Relaxed structures from a DFT study of these cases:
- MoCl5 adsorbed on a full inhibitor layer of trimethoxy(phenyl)silane (bound by SiPh(OMe)3 → SiC9H13O3* + ½ H2; 1.3 per nm²) on bare Mo(110)
- the reaction MoCl5 → MoCl4* + Cl* at a full inhibitor layer of trimethoxy(phenyl)silane (bound by SiPh(OMe)3 → SiC9H13O3* + ½ H2; 1.3 per nm²) on bare Mo(110)
- MoCl5 adsorbed on a full inhibitor layer of trimethoxy(phenyl)silane (bound by SiPh(OMe)3 → SiC9H13O3* + ½ H2; 1.3 per nm²), less one molecule per cell, on bare Mo(110)
- the reaction MoCl5 → MoCl4* + Cl* at a full inhibitor layer of trimethoxy(phenyl)silane (bound by SiPh(OMe)3 → SiC9H13O3* + ½ H2; 1.3 per nm²), less one molecule per cell, on bare Mo(110)

They can include metastable forms and reference structures, such as a clean host or a free molecule. Learned potentials proposed many of the starting structures, and made any amorphous part.

A slab (C18Cl5H26Mo89O6Si2, net moment 2.9 μB), relaxed in r2SCAN+rVV10 with the first 44 atoms held:
146
Lattice="12.9631 0 0 -6.1003 11.8623 0 0 0 25" pbc="T T F"
Mo 6.482 0 6
Mo 9.15 0.539 6
Mo 11.819 1.078 6
Mo 1.525 1.618 6
Mo 4.194 2.157 6
Mo 6.863 2.696 6
Mo 9.532 3.235 6
Mo -0.762 3.774 6
Mo 1.906 4.314 6
Mo 4.575 4.853 6
Mo 7.244 5.392 6
Mo -3.05 5.931 6
Mo -0.381 6.47 6
Mo 2.288 7.01 6
Mo 4.957 7.549 6
Mo 7.625 8.088 6
Mo -2.669 8.627 6
Mo 0 9.166 6
Mo 2.669 9.706 6
Mo 5.338 10.245 6
Mo -4.957 10.784 6
Mo -2.288 11.323 6
Mo 0 0 8.223
Mo 2.669 0.539 8.223
Mo 5.338 1.078 8.223
Mo 8.007 1.618 8.223
Mo 10.676 2.157 8.223
Mo 0.381 2.696 8.223
Mo 3.05 3.235 8.223
Mo 5.719 3.774 8.223
Mo 8.388 4.314 8.223
Mo -1.906 4.853 8.223
Mo 0.763 5.392 8.223
Mo 3.431 5.931 8.223
Mo 6.1 6.47 8.223
Mo 8.769 7.01 8.223
Mo -1.525 7.549 8.223
Mo 1.144 8.088 8.223
Mo 3.813 8.627 8.223
Mo 6.482 9.166 8.223
Mo -3.813 9.706 8.223
Mo -1.144 10.245 8.223
Mo 1.525 10.784 8.223
Mo 4.194 11.323 8.223
Mo -0.773 3.777 10.45
Mo -3.04 5.913 10.434
Mo 2.293 6.995 10.438
Mo 7.625 8.08 10.427
Mo 0 9.173 10.43
Mo 5.344 10.263 10.446
Mo -2.292 11.338 10.429
Mo 6.47 0.011 10.466
Mo 9.137 0.526 10.49
Mo 11.815 1.082 10.463
Mo 1.527 1.615 10.462
Mo 4.211 2.161 10.465
Mo 6.861 2.693 10.452
Mo 9.505 3.223 10.47
Mo 1.9 4.315 10.46
Mo 4.588 4.861 10.48
Mo 7.258 5.38 10.468
Mo -0.381 6.483 10.457
Mo 4.95 7.562 10.451
Mo -2.671 8.632 10.474
Mo 2.678 9.69 10.459
Mo -4.956 10.788 10.479
Mo 3.82 8.628 12.546
Mo 2.691 0.598 12.624
Mo 5.341 1.077 12.57
Mo 10.7 2.171 12.587
Mo 2.994 3.22 12.596
Mo 8.375 4.314 12.567
Mo -1.896 4.866 12.573
Mo 0.761 5.37 12.591
Mo 3.403 5.921 12.647
Mo -1.525 7.491 12.587
Mo -3.787 9.686 12.564
Mo 0.018 0.001 12.653
Mo 8.017 1.64 12.692
Mo 0.341 2.723 12.683
Mo 5.692 3.738 12.686
Mo 6.086 6.442 12.683
Mo 8.778 7.027 12.694
Mo 1.128 8.104 12.658
Mo 6.488 9.126 12.656
Mo -1.137 10.228 12.665
Mo 1.526 10.805 12.7
Mo 4.235 11.335 12.661
C 2.486 4.879 14.403
C 11.161 0.531 14.452
C -0.518 8.528 14.616
C 7.589 6.178 14.718
C 5.834 7.955 14.736
C 8.229 8.554 14.686
C 1.836 9.252 14.74
Cl -4.497 11.752 14.731
H 10.832 1.543 14.775
H 2.728 3.851 14.768
C 6.17 6.532 14.833
C 0.878 8.188 14.837
C 6.842 8.968 14.841
C -0.98 9.892 14.843
C -0.005 10.937 14.788
H 1.526 5.111 14.892
O 3.474 5.826 14.899
C 8.609 7.175 14.877
H -1.23 7.733 14.893
C 1.428 10.656 14.868
O 4.093 11.396 14.877
H 12.077 0.354 15.016
O 8.315 1.535 15.026
O 5.405 3.841 14.988
H 7.854 5.165 15.018
H -3.988 9.28 15.011
H 5.766 0.049 15.143
H 4.834 8.233 15.07
H 2.85 9.018 15.064
Cl 0.083 2.945 15.166
H 4.347 2.093 15.312
H 1.146 7.266 15.337
H 9.402 3.264 15.384
H -3.43 6.921 15.381
H 6.617 9.886 15.371
H -1.903 10.084 15.379
Si 4.972 5.362 15.495
Si 2.611 11.856 15.509
H 6.052 2.052 15.798
C 5.149 2.658 15.793
C 8.593 2.696 15.852
H 7.69 3.301 15.89
Mo 1.669 1.592 16.574
H 4.866 2.945 16.802
H 8.876 2.377 16.853
O 8.892 0.126 17.112
O 4.881 5.245 17.101
Cl 3.495 0.338 17.399
Cl -0.125 0.463 17.531
H 4.26 10.596 17.603
H 3.248 6.39 17.686
Cl 2.146 3.524 17.788
H 4.852 7.147 17.94
H 2.573 10.089 17.934
C 3.275 10.928 17.94
C 4.288 6.21 17.967
H 4.311 5.805 18.977
H 3.362 11.314 18.953

A slab (C18Cl5H26Mo89O6Si2, net moment 2.1 μB), relaxed in r2SCAN+rVV10 with the first 44 atoms held:
146
Lattice="12.9631 0 0 -6.1003 11.8623 0 0 0 25" pbc="T T F"
Mo 6.482 0 6
Mo 9.15 0.539 6
Mo 11.819 1.078 6
Mo 1.525 1.618 6
Mo 4.194 2.157 6
Mo 6.863 2.696 6
Mo 9.532 3.235 6
Mo -0.762 3.774 6
Mo 1.906 4.314 6
Mo 4.575 4.853 6
Mo 7.244 5.392 6
Mo -3.05 5.931 6
Mo -0.381 6.47 6
Mo 2.288 7.01 6
Mo 4.957 7.549 6
Mo 7.625 8.088 6
Mo -2.669 8.627 6
Mo 0 9.166 6
Mo 2.669 9.706 6
Mo 5.338 10.245 6
Mo -4.957 10.784 6
Mo -2.288 11.323 6
Mo 0 0 8.223
Mo 2.669 0.539 8.223
Mo 5.338 1.078 8.223
Mo 8.007 1.618 8.223
Mo 10.676 2.157 8.223
Mo 0.381 2.696 8.223
Mo 3.05 3.235 8.223
Mo 5.719 3.774 8.223
Mo 8.388 4.314 8.223
Mo -1.906 4.853 8.223
Mo 0.763 5.392 8.223
Mo 3.431 5.931 8.223
Mo 6.1 6.47 8.223
Mo 8.769 7.01 8.223
Mo -1.525 7.549 8.223
Mo 1.144 8.088 8.223
Mo 3.813 8.627 8.223
Mo 6.482 9.166 8.223
Mo -3.813 9.706 8.223
Mo -1.144 10.245 8.223
Mo 1.525 10.784 8.223
Mo 4.194 11.323 8.223
Mo 1.537 1.595 10.438
Mo 4.209 2.149 10.449
Mo 7.258 5.402 10.437
Mo 2.29 6.992 10.419
Mo 4.952 7.579 10.441
Mo 7.633 8.084 10.417
Mo -0.005 9.155 10.434
Mo 2.655 9.7 10.449
Mo 5.331 10.271 10.446
Mo -2.287 11.316 10.426
Mo 0.349 11.857 10.446
Mo 9.133 0.538 10.478
Mo 11.825 1.068 10.487
Mo 6.878 2.702 10.45
Mo 9.55 3.252 10.513
Mo -0.77 3.768 10.45
Mo 1.901 4.309 10.462
Mo 4.597 4.86 10.464
Mo -3.041 5.933 10.46
Mo -0.393 6.442 10.482
Mo -2.66 8.628 10.477
Mo -4.958 10.783 10.474
Mo 5.29 1.108 12.544
Mo 3.814 8.603 12.534
Mo 2.63 0.601 12.589
Mo 7.922 1.549 12.599
Mo 3.04 3.274 12.557
Mo 5.714 3.759 12.641
Mo 8.409 4.323 12.583
Mo 3.442 5.926 12.594
Mo 1.181 8.082 12.597
Mo 6.514 9.159 12.644
Mo -3.847 9.764 12.563
Mo 4.199 11.294 12.628
Mo 12.908 0.023 12.657
Mo 10.652 2.224 12.743
Mo 0.328 2.705 12.696
Mo 0.766 5.331 12.659
Mo 6.113 6.459 12.669
Mo 8.758 7.018 12.652
Mo -1.486 7.581 12.654
Mo -1.167 10.258 12.715
Mo 1.485 10.822 12.7
Mo -1.84 4.906 12.798
C 2.557 4.868 14.307
C 11.122 0.17 14.542
Cl 8.805 2.776 14.53
C 8.048 8.794 14.608
Cl 1.211 1.258 14.686
H 2.755 3.857 14.734
C 5.707 8.012 14.668
C -1.167 8.739 14.728
H 1.581 5.15 14.75
O 3.519 5.825 14.826
C 7.58 6.368 14.776
C 6.143 6.617 14.835
C 8.535 7.435 14.82
C 0.057 7.952 14.765
C 1.332 8.614 14.808
C 6.645 9.093 14.816
O 4.134 10.923 14.775
O 5.495 3.866 14.942
H -4.226 9.598 14.909
C 1.401 10.084 14.893
C -1.115 10.169 14.925
C 0.155 10.819 14.88
H 10.729 1.062 15.029
Mo -0.549 3.534 15.005
H 4.678 8.231 14.972
H 5.983 11.819 15.016
H 7.919 5.404 15.145
H -2.064 8.258 15.1
Cl -2.117 5.276 15.207
H -0.004 6.963 15.205
H 0.188 11.855 15.198
H 4.709 1.994 15.333
H 2.129 8.048 15.283
H 6.344 9.997 15.324
H -3.544 7.279 15.422
H -1.95 10.68 15.388
Si 5.001 5.368 15.455
H 6.442 2.221 15.738
C 5.452 2.674 15.764
Si 2.806 10.816 15.8
O 8.601 0.446 16.327
Cl 11.477 2.271 16.844
H 5.173 2.943 16.781
Cl 0.8 4.538 16.776
O 3.285 9.809 16.987
O 4.807 5.188 17.053
H 5.267 9.384 17.416
H 4.257 7.156 17.523
C 8.285 0.891 17.639
H 4.833 11.099 17.601
H 8.615 1.926 17.726
C 4.478 10.071 17.734
H 7.206 0.827 17.807
H 3.006 5.914 17.779
C 4.073 6.128 17.849
H 8.796 0.294 18.397
H 4.267 9.905 18.79
H 4.407 6.018 18.879

A slab (C18Cl5H26Mo89O6Si2, net moment 0.5 μB), relaxed in r2SCAN+rVV10 with the first 44 atoms held:
146
Lattice="12.9631 0 0 -6.1003 11.8623 0 0 0 25" pbc="T T F"
Mo 6.482 0 6
Mo 9.15 0.539 6
Mo 11.819 1.078 6
Mo 1.525 1.618 6
Mo 4.194 2.157 6
Mo 6.863 2.696 6
Mo 9.532 3.235 6
Mo -0.762 3.774 6
Mo 1.906 4.314 6
Mo 4.575 4.853 6
Mo 7.244 5.392 6
Mo -3.05 5.931 6
Mo -0.381 6.47 6
Mo 2.288 7.01 6
Mo 4.957 7.549 6
Mo 7.625 8.088 6
Mo -2.669 8.627 6
Mo 0 9.166 6
Mo 2.669 9.706 6
Mo 5.338 10.245 6
Mo -4.957 10.784 6
Mo -2.288 11.323 6
Mo 0 0 8.223
Mo 2.669 0.539 8.223
Mo 5.338 1.078 8.223
Mo 8.007 1.618 8.223
Mo 10.676 2.157 8.223
Mo 0.381 2.696 8.223
Mo 3.05 3.235 8.223
Mo 5.719 3.774 8.223
Mo 8.388 4.314 8.223
Mo -1.906 4.853 8.223
Mo 0.763 5.392 8.223
Mo 3.431 5.931 8.223
Mo 6.1 6.47 8.223
Mo 8.769 7.01 8.223
Mo -1.525 7.549 8.223
Mo 1.144 8.088 8.223
Mo 3.813 8.627 8.223
Mo 6.482 9.166 8.223
Mo -3.813 9.706 8.223
Mo -1.144 10.245 8.223
Mo 1.525 10.784 8.223
Mo 4.194 11.323 8.223
Mo 1.547 1.601 10.45
Mo -0.752 3.764 10.434
Mo 7.246 5.397 10.418
Mo -3.046 5.957 10.431
Mo 2.294 6.979 10.427
Mo 7.632 8.08 10.435
Mo 2.668 9.695 10.443
Mo 5.321 10.274 10.442
Mo -4.962 10.767 10.444
Mo 0.369 11.844 10.442
Mo 9.133 0.537 10.493
Mo 11.823 1.081 10.473
Mo 4.218 2.16 10.463
Mo 6.873 2.697 10.456
Mo 9.536 3.245 10.477
Mo 1.907 4.308 10.464
Mo 4.592 4.862 10.481
Mo -0.391 6.457 10.471
Mo 4.95 7.573 10.457
Mo -2.651 8.634 10.482
Mo -0.002 9.148 10.453
Mo -2.289 11.322 10.463
Mo 8.39 4.31 12.55
Mo 3.813 8.613 12.54
Mo 12.909 0.052 12.592
Mo 2.583 0.482 12.561
Mo 5.361 1.131 12.57
Mo 7.919 1.586 12.611
Mo 3.11 3.238 12.613
Mo -1.881 4.877 12.596
Mo 3.426 5.896 12.646
Mo 8.718 7.038 12.59
Mo 1.154 8.089 12.58
Mo 6.475 9.221 12.638
Mo -3.873 9.757 12.61
Mo 0.387 2.697 12.694
Mo 5.76 3.82 12.681
Mo 0.809 5.331 12.702
Mo 6.117 6.472 12.682
Mo -1.162 10.242 12.698
Mo 1.52 10.784 12.732
Mo 4.164 11.335 12.651
Mo 10.704 2.244 12.788
Mo -1.44 7.572 12.755
C 11.201 0.393 14.498
Cl 3.742 1.519 14.501
Cl 8.863 2.837 14.541
C 2.531 4.965 14.505
C 5.611 8.131 14.641
C 7.886 9.08 14.646
Mo -0.636 4.013 14.652
C 1.419 8.912 14.707
Cl -2.123 5.888 14.835
O 3.551 5.936 14.84
C 7.579 6.612 14.757
C 6.13 6.77 14.838
C 8.461 7.748 14.767
C 0.165 8.164 14.754
C -1.092 8.9 14.782
C 6.473 9.265 14.822
O 4.188 11.204 14.848
H 12.203 0.125 14.872
H 4.565 8.294 14.929
C -1.084 10.331 14.923
C 1.431 10.378 14.925
C 0.149 11.038 14.89
H 10.942 1.332 15.006
H 2.743 3.999 14.979
O 5.61 4 15.028
H 1.585 5.32 14.954
H -4.45 9.921 14.974
Cl 0.724 2.107 15.145
H 7.989 5.686 15.149
H 6.218 0.213 15.195
H -1.938 8.415 15.248
H 2.255 8.375 15.152
H 0.186 7.218 15.285
H 6.076 10.154 15.278
H -1.952 10.825 15.341
H -3.609 7.659 15.366
Si 5.037 5.496 15.474
H 6.448 2.201 15.55
Si 2.845 11.052 15.851
C 6.012 3.055 16.056
O 8.58 0.615 16.524
H 5.145 2.761 16.644
H 6.757 3.52 16.702
O 3.333 9.933 16.936
Cl -0.116 4.627 16.951
O 4.772 5.334 17.07
H 10.323 1.569 17.179
H 5.16 9.121 17.443
H 5.136 10.891 17.438
C 9.311 1.325 17.517
H 3.736 7.119 17.455
H 2.788 5.625 17.622
H 8.785 2.258 17.718
C 4.549 9.996 17.674
C 3.771 6.074 17.778
H 9.37 0.745 18.442
H 4.319 10.001 18.74
H 4.021 6.038 18.837

A slab (C9Cl5H13Mo89O3Si), relaxed in r2SCAN+rVV10 with the first 44 atoms held:
120
Lattice="12.9631 0 0 -6.1003 11.8623 0 0 0 27.5" pbc="T T F"
Mo 6.482 0 6
Mo 9.15 0.539 6
Mo 11.819 1.078 6
Mo 1.525 1.618 6
Mo 4.194 2.157 6
Mo 6.863 2.696 6
Mo 9.532 3.235 6
Mo -0.762 3.774 6
Mo 1.906 4.314 6
Mo 4.575 4.853 6
Mo 7.244 5.392 6
Mo -3.05 5.931 6
Mo -0.381 6.47 6
Mo 2.288 7.01 6
Mo 4.957 7.549 6
Mo 7.625 8.088 6
Mo -2.669 8.627 6
Mo 0 9.166 6
Mo 2.669 9.706 6
Mo 5.338 10.245 6
Mo -4.957 10.784 6
Mo -2.288 11.323 6
Mo 0 0 8.223
Mo 2.669 0.539 8.223
Mo 5.338 1.078 8.223
Mo 8.007 1.618 8.223
Mo 10.676 2.157 8.223
Mo 0.381 2.696 8.223
Mo 3.05 3.235 8.223
Mo 5.719 3.774 8.223
Mo 8.388 4.314 8.223
Mo -1.906 4.853 8.223
Mo 0.763 5.392 8.223
Mo 3.431 5.931 8.223
Mo 6.1 6.47 8.223
Mo 8.769 7.01 8.223
Mo -1.525 7.549 8.223
Mo 1.144 8.088 8.223
Mo 3.813 8.627 8.223
Mo 6.482 9.166 8.223
Mo -3.813 9.706 8.223
Mo -1.144 10.245 8.223
Mo 1.525 10.784 8.223
Mo 4.194 11.323 8.223
Mo 6.849 2.7 10.44
Mo 2.287 7.005 10.45
Mo 7.624 8.074 10.435
Mo -0.001 9.165 10.439
Mo 5.343 10.24 10.433
Mo -4.958 10.764 10.449
Mo -2.294 11.328 10.439
Mo 6.485 -0.001 10.474
Mo 9.152 0.546 10.484
Mo 11.819 1.049 10.455
Mo 1.522 1.615 10.455
Mo 4.198 2.166 10.467
Mo 9.501 3.237 10.475
Mo -0.766 3.778 10.468
Mo 1.904 4.319 10.453
Mo 4.587 4.869 10.499
Mo 7.246 5.383 10.461
Mo 9.915 5.916 10.462
Mo -0.392 6.47 10.453
Mo 4.947 7.558 10.459
Mo -2.678 8.617 10.461
Mo 2.683 9.7 10.47
Mo -0.001 0.005 12.601
Mo 2.675 0.533 12.589
Mo 5.287 1.062 12.573
Mo 0.391 2.697 12.621
Mo 2.966 3.227 12.605
Mo 8.36 4.257 12.597
Mo -1.844 4.909 12.626
Mo 0.746 5.351 12.627
Mo -1.509 7.551 12.589
Mo 1.115 8.123 12.572
Mo 3.756 8.616 12.592
Mo 6.503 9.144 12.629
Mo -3.774 9.743 12.605
Mo -1.199 10.203 12.593
Mo 1.416 10.75 12.612
Mo 4.226 11.296 12.649
Mo 8.014 1.601 12.686
Mo 10.659 2.153 12.669
Mo 5.719 3.745 12.674
Mo 3.394 5.929 12.674
Mo 6.104 6.454 12.699
Mo 8.75 7.031 12.668
C 2.476 4.854 14.431
Cl 9.989 3.849 14.618
C 8.179 8.68 14.614
Cl 7.199 0.329 14.727
Mo 9.63 0.983 14.681
Cl -0.633 1.449 14.671
C 5.81 8.004 14.731
H 2.744 3.831 14.788
C 7.608 6.288 14.808
C 6.787 9.049 14.816
H 1.518 5.107 14.918
O 3.476 5.82 14.889
C 6.185 6.598 14.867
C 8.605 7.312 14.859
H -4.047 9.458 14.883
O 5.389 3.868 14.994
Cl 3.741 10.423 14.982
H 7.896 5.299 15.149
H 4.802 8.247 15.056
H -3.404 7.113 15.335
H 6.532 9.987 15.295
H 4.967 1.908 15.459
Si 4.985 5.395 15.484
C 5.466 2.756 15.927
H 6.515 2.532 16.112
H 4.968 3.025 16.855
Cl 9.678 1.456 17.02
O 4.832 5.287 17.097
H 3.598 6.856 17.695
H 5.347 7.2 17.749
C 4.583 6.435 17.912
H 4.615 6.116 18.951

A slab (C9Cl5H13Mo89O3Si, net moment 1.7 μB), relaxed in r2SCAN+rVV10 with the first 44 atoms held:
120
Lattice="12.9631 0 0 -6.1003 11.8623 0 0 0 27.5" pbc="T T F"
Mo 6.482 0 6
Mo 9.15 0.539 6
Mo 11.819 1.078 6
Mo 1.525 1.618 6
Mo 4.194 2.157 6
Mo 6.863 2.696 6
Mo 9.532 3.235 6
Mo -0.762 3.774 6
Mo 1.906 4.314 6
Mo 4.575 4.853 6
Mo 7.244 5.392 6
Mo -3.05 5.931 6
Mo -0.381 6.47 6
Mo 2.288 7.01 6
Mo 4.957 7.549 6
Mo 7.625 8.088 6
Mo -2.669 8.627 6
Mo 0 9.166 6
Mo 2.669 9.706 6
Mo 5.338 10.245 6
Mo -4.957 10.784 6
Mo -2.288 11.323 6
Mo 0 0 8.223
Mo 2.669 0.539 8.223
Mo 5.338 1.078 8.223
Mo 8.007 1.618 8.223
Mo 10.676 2.157 8.223
Mo 0.381 2.696 8.223
Mo 3.05 3.235 8.223
Mo 5.719 3.774 8.223
Mo 8.388 4.314 8.223
Mo -1.906 4.853 8.223
Mo 0.763 5.392 8.223
Mo 3.431 5.931 8.223
Mo 6.1 6.47 8.223
Mo 8.769 7.01 8.223
Mo -1.525 7.549 8.223
Mo 1.144 8.088 8.223
Mo 3.813 8.627 8.223
Mo 6.482 9.166 8.223
Mo -3.813 9.706 8.223
Mo -1.144 10.245 8.223
Mo 1.525 10.784 8.223
Mo 4.194 11.323 8.223
Mo 1.525 1.61 10.446
Mo 9.916 5.922 10.443
Mo 7.618 8.086 10.436
Mo 5.328 10.253 10.444
Mo -2.29 11.322 10.445
Mo 9.148 0.54 10.47
Mo 11.819 1.073 10.461
Mo 4.202 2.157 10.458
Mo 6.866 2.691 10.455
Mo 9.524 3.233 10.471
Mo -0.771 3.775 10.464
Mo 1.906 4.318 10.462
Mo 4.587 4.862 10.487
Mo 7.255 5.379 10.46
Mo -0.389 6.472 10.468
Mo 2.283 7.001 10.458
Mo 4.95 7.561 10.451
Mo -2.672 8.62 10.467
Mo 0.004 9.165 10.46
Mo 2.669 9.702 10.467
Mo -4.961 10.774 10.467
Mo 0.378 11.858 10.468
Mo 0 0.013 12.592
Mo 2.644 0.535 12.601
Mo 5.321 1.062 12.578
Mo 8.018 1.601 12.592
Mo 10.664 2.158 12.604
Mo 0.335 2.657 12.593
Mo 2.967 3.207 12.591
Mo 8.366 4.313 12.602
Mo -1.89 4.843 12.582
Mo 0.756 5.363 12.626
Mo -1.492 7.545 12.588
Mo 1.149 8.109 12.59
Mo 3.797 8.624 12.573
Mo -3.767 9.747 12.613
Mo -1.144 10.238 12.599
Mo 1.525 10.787 12.599
Mo 4.202 11.323 12.586
Mo 5.707 3.732 12.672
Mo 3.4 5.902 12.681
Mo 6.088 6.443 12.683
Mo 8.768 7.024 12.652
Mo 6.493 9.147 12.682
C 2.515 4.789 14.433
C 8.176 8.621 14.639
C 7.637 6.209 14.665
H 2.762 3.745 14.752
C 6.204 6.504 14.834
C 8.62 7.25 14.817
C 5.811 7.916 14.772
O 5.431 3.772 14.901
H 1.572 5.041 14.945
O 3.54 5.713 14.901
C 6.784 8.963 14.862
H -4.059 9.394 14.937
H 7.946 5.219 15.017
H 4.804 8.158 15.117
H 4.661 1.897 15.314
H -3.427 7.037 15.354
H 6.528 9.889 15.361
H 6.44 2.076 15.515
Si 5.053 5.277 15.509
C 5.469 2.54 15.68
H 5.353 2.763 16.739
Cl 8.019 4.043 17.103
O 4.837 5.175 17.133
H 3.121 3.982 17.336
H 2.846 5.755 17.37
C 3.505 4.945 17.679
Cl 7.117 7.154 17.854
H 3.602 4.936 18.759
Mo 6.748 5.111 18.869
Cl 5.684 3.083 19.205
Cl 8.43 4.999 20.32
Cl 5.272 6.141 20.352

A slab (C9Cl5H13Mo89O3Si, net moment 0.6 μB), relaxed in r2SCAN+rVV10 with the first 44 atoms held:
120
Lattice="12.9631 0 0 -6.1003 11.8623 0 0 0 27.5" pbc="T T F"
Mo 6.482 0 6
Mo 9.15 0.539 6
Mo 11.819 1.078 6
Mo 1.525 1.618 6
Mo 4.194 2.157 6
Mo 6.863 2.696 6
Mo 9.532 3.235 6
Mo -0.762 3.774 6
Mo 1.906 4.314 6
Mo 4.575 4.853 6
Mo 7.244 5.392 6
Mo -3.05 5.931 6
Mo -0.381 6.47 6
Mo 2.288 7.01 6
Mo 4.957 7.549 6
Mo 7.625 8.088 6
Mo -2.669 8.627 6
Mo 0 9.166 6
Mo 2.669 9.706 6
Mo 5.338 10.245 6
Mo -4.957 10.784 6
Mo -2.288 11.323 6
Mo 0 0 8.223
Mo 2.669 0.539 8.223
Mo 5.338 1.078 8.223
Mo 8.007 1.618 8.223
Mo 10.676 2.157 8.223
Mo 0.381 2.696 8.223
Mo 3.05 3.235 8.223
Mo 5.719 3.774 8.223
Mo 8.388 4.314 8.223
Mo -1.906 4.853 8.223
Mo 0.763 5.392 8.223
Mo 3.431 5.931 8.223
Mo 6.1 6.47 8.223
Mo 8.769 7.01 8.223
Mo -1.525 7.549 8.223
Mo 1.144 8.088 8.223
Mo 3.813 8.627 8.223
Mo 6.482 9.166 8.223
Mo -3.813 9.706 8.223
Mo -1.144 10.245 8.223
Mo 1.525 10.784 8.223
Mo 4.194 11.323 8.223
Mo 4.22 2.146 10.436
Mo 6.873 2.693 10.442
Mo 1.924 4.296 10.423
Mo -3.035 5.947 10.449
Mo 5.321 10.25 10.442
Mo 0.391 11.859 10.44
Mo 9.152 0.541 10.459
Mo 11.813 1.082 10.467
Mo 1.52 1.599 10.457
Mo 9.526 3.251 10.461
Mo -0.751 3.776 10.488
Mo 4.588 4.86 10.478
Mo 7.253 5.381 10.453
Mo -0.383 6.464 10.469
Mo 2.27 6.981 10.466
Mo 4.941 7.559 10.461
Mo 7.625 8.087 10.454
Mo -2.694 8.637 10.475
Mo -0.017 9.159 10.463
Mo 2.655 9.689 10.455
Mo -4.982 10.765 10.452
Mo -2.3 11.32 10.454
Mo 12.909 0.015 12.602
Mo 2.662 0.545 12.563
Mo 5.334 1.074 12.557
Mo 8.028 1.585 12.588
Mo 10.634 2.118 12.63
Mo 0.386 2.686 12.624
Mo 3.001 3.181 12.569
Mo 8.38 4.294 12.563
Mo 3.412 5.852 12.649
Mo 8.687 7.002 12.642
Mo 3.794 8.603 12.58
Mo -1.083 10.339 12.579
Mo 1.532 10.795 12.585
Mo 4.148 11.271 12.571
Mo 5.751 3.726 12.667
Mo -1.935 4.908 12.682
Mo 0.749 5.341 12.748
Mo 6.082 6.435 12.686
Mo -1.566 7.579 12.676
Mo 1.133 8.075 12.681
Mo 6.487 9.198 12.689
Mo -3.829 9.745 12.67
C 2.586 4.593 14.401
Cl -0.7 1.553 14.575
C 5.56 7.965 14.649
Cl -2.02 9.353 14.574
H 2.978 3.564 14.66
Mo -0.389 6.309 14.69
O 3.516 5.618 14.844
C 7.519 6.42 14.798
C 6.07 6.595 14.842
C 8.407 7.534 14.848
C 7.845 8.877 14.764
O 5.593 3.809 14.935
H 4.503 8.123 14.911
C 6.431 9.087 14.882
H 1.681 4.699 15.006
Cl -2.235 4.746 15.108
H 7.911 5.465 15.145
Cl 1.193 8.151 15.117
H -4.508 9.694 15.14
H -3.596 7.395 15.329
H 6.041 9.996 15.323
H 5.106 1.867 15.46
Si 5.02 5.273 15.475
H 6.831 2.304 15.603
C 5.81 2.643 15.772
H 5.649 2.911 16.814
Cl 0.314 5.613 16.884
O 4.846 5.063 17.068
H 3.147 6.169 17.564
C 4.174 6.018 17.903
H 4.711 6.97 17.901
H 4.165 5.617 18.914

A slab (C9H13Mo88O3Si), relaxed in r2SCAN+rVV10 with the first 44 atoms held:
114
Lattice="12.9631 0 0 -6.1003 11.8623 0 0 0 27.5" pbc="T T F"
Mo 6.482 0 6
Mo 9.15 0.539 6
Mo 11.819 1.078 6
Mo 1.525 1.618 6
Mo 4.194 2.157 6
Mo 6.863 2.696 6
Mo 9.532 3.235 6
Mo -0.762 3.774 6
Mo 1.906 4.314 6
Mo 4.575 4.853 6
Mo 7.244 5.392 6
Mo -3.05 5.931 6
Mo -0.381 6.47 6
Mo 2.288 7.01 6
Mo 4.957 7.549 6
Mo 7.625 8.088 6
Mo -2.669 8.627 6
Mo 0 9.166 6
Mo 2.669 9.706 6
Mo 5.338 10.245 6
Mo -4.957 10.784 6
Mo -2.288 11.323 6
Mo 0 0 8.223
Mo 2.669 0.539 8.223
Mo 5.338 1.078 8.223
Mo 8.007 1.618 8.223
Mo 10.676 2.157 8.223
Mo 0.381 2.696 8.223
Mo 3.05 3.235 8.223
Mo 5.719 3.774 8.223
Mo 8.388 4.314 8.223
Mo -1.906 4.853 8.223
Mo 0.763 5.392 8.223
Mo 3.431 5.931 8.223
Mo 6.1 6.47 8.223
Mo 8.769 7.01 8.223
Mo -1.525 7.549 8.223
Mo 1.144 8.088 8.223
Mo 3.813 8.627 8.223
Mo 6.482 9.166 8.223
Mo -3.813 9.706 8.223
Mo -1.144 10.245 8.223
Mo 1.525 10.784 8.223
Mo 4.194 11.323 8.223
Mo 1.527 1.61 10.444
Mo 9.914 5.925 10.443
Mo 7.622 8.082 10.44
Mo 5.33 10.252 10.44
Mo -2.288 11.322 10.442
Mo 9.148 0.539 10.468
Mo 11.821 1.073 10.457
Mo 4.2 2.157 10.459
Mo 6.86 2.691 10.453
Mo 9.522 3.234 10.47
Mo -0.771 3.775 10.462
Mo 1.907 4.317 10.46
Mo 4.588 4.862 10.489
Mo 7.252 5.383 10.462
Mo -0.391 6.472 10.469
Mo 2.285 7 10.457
Mo 4.953 7.559 10.455
Mo -2.674 8.618 10.472
Mo 0.005 9.165 10.46
Mo 2.671 9.701 10.465
Mo -4.958 10.775 10.462
Mo 0.378 11.858 10.464
Mo -0.003 0.019 12.588
Mo 2.646 0.536 12.604
Mo 5.324 1.058 12.572
Mo 8.018 1.597 12.597
Mo 10.665 2.159 12.605
Mo 0.334 2.659 12.597
Mo 2.97 3.207 12.597
Mo 8.379 4.298 12.58
Mo -1.89 4.843 12.59
Mo 0.75 5.361 12.625
Mo -1.494 7.543 12.587
Mo 1.147 8.111 12.589
Mo 3.795 8.632 12.572
Mo -3.769 9.748 12.612
Mo -1.144 10.24 12.602
Mo 1.526 10.789 12.601
Mo 4.196 11.331 12.587
Mo 5.715 3.731 12.68
Mo 3.397 5.906 12.674
Mo 6.09 6.447 12.698
Mo 8.76 7.014 12.681
Mo 6.49 9.164 12.67
C 2.479 4.801 14.418
C 8.146 8.687 14.634
C 5.773 7.995 14.736
H 2.729 3.769 14.77
C 7.598 6.282 14.776
C 6.752 9.041 14.845
H 1.522 5.058 14.905
O 3.483 5.751 14.908
C 6.164 6.583 14.864
C 8.586 7.319 14.855
H -4.088 9.467 14.91
O 5.47 3.821 14.95
H 4.755 8.245 15.048
H 7.904 5.286 15.104
H -3.428 7.126 15.341
H 6.493 9.978 15.322
H 4.893 1.903 15.453
Si 5.005 5.33 15.458
H 6.623 2.276 15.678
C 5.609 2.653 15.798
H 5.411 2.93 16.832
O 4.879 5.154 17.075
H 3.582 6.661 17.693
H 5.316 7.06 17.792
C 4.577 6.264 17.916
H 4.599 5.917 18.948
